Computed properties of Ti6C5Se (C2/m)

This crystal was derived from Ti6C5O (C2/m; itself a constructed crystal) by replacing O by Se.

The geometry is from r2SCAN (VASP, 520 eV cutoff) under symmetry constraints. Values from PBEsol (VASP) and the machine-learned potential SevenNet-0 follow a separate relaxation.

Computing times, on virtual CPUs of a shared Intel Xeon server
Method | k-points | One run
r2SCAN (VASP) | 7×7×7 | not given
r2SCAN (GPAW) | 7×7×7 | 17 min on 8 CPUs
PBEsol (VASP) | 7×7×7 | not given
LAK (VASP) | 7×7×7 | not given
mBEEF (VASP) | 7×7×7 | not given
SevenNet-0 | n/a | under 1 s on 1 CPU
One run is the wall time to compute the 12-atom cell from scratch, at fixed geometry with those k-points, plus any analysis of its bands, orbitals and charges, which differs between methods.

The formation energy's elemental references include diamond-cubic C. The density of states is a broadened average over interpolated bands, and can be 20% or more from the value at the Fermi level itself.

Method | Formation energy (eV/atom) | Volume per atom (Å³) | Bulk modulus (GPa) | Density of states within 0.4 eV of E_F (states/eV per atom)
r2SCAN | −0.945 | 11.34 | n/a | 0.30
PBEsol | −0.831 | 11.03 | n/a | 0.31
SevenNet-0 | −0.896 | 11.23 | 211 | n/a

It has no band gap in r2SCAN, and the states at the Fermi level are mainly Ti d.

At 0 K, SevenNet-0 finds no imaginary vibration in a supercell of 24 atoms.

The crystal is monoclinic (C2/m). Its primitive cell in extended XYZ format, in Å:
12
Lattice="2.7638 -4.7704 -0.0043 2.7638 4.7704 -0.0043 -1.8573 0 5.1657" pbc="T T T"
C 0 0 0
C 2.764 -1.555 -0.004
C 2.764 1.555 -0.004
C 1.835 -3.171 2.579
C 1.835 3.171 2.579
Se 1.835 0 2.579
Ti -0.177 0 3.981
Ti 3.848 0 1.176
Ti 0.816 1.754 1.228
Ti 2.854 -1.754 3.93
Ti 2.854 1.754 3.93
Ti 0.816 -1.754 1.228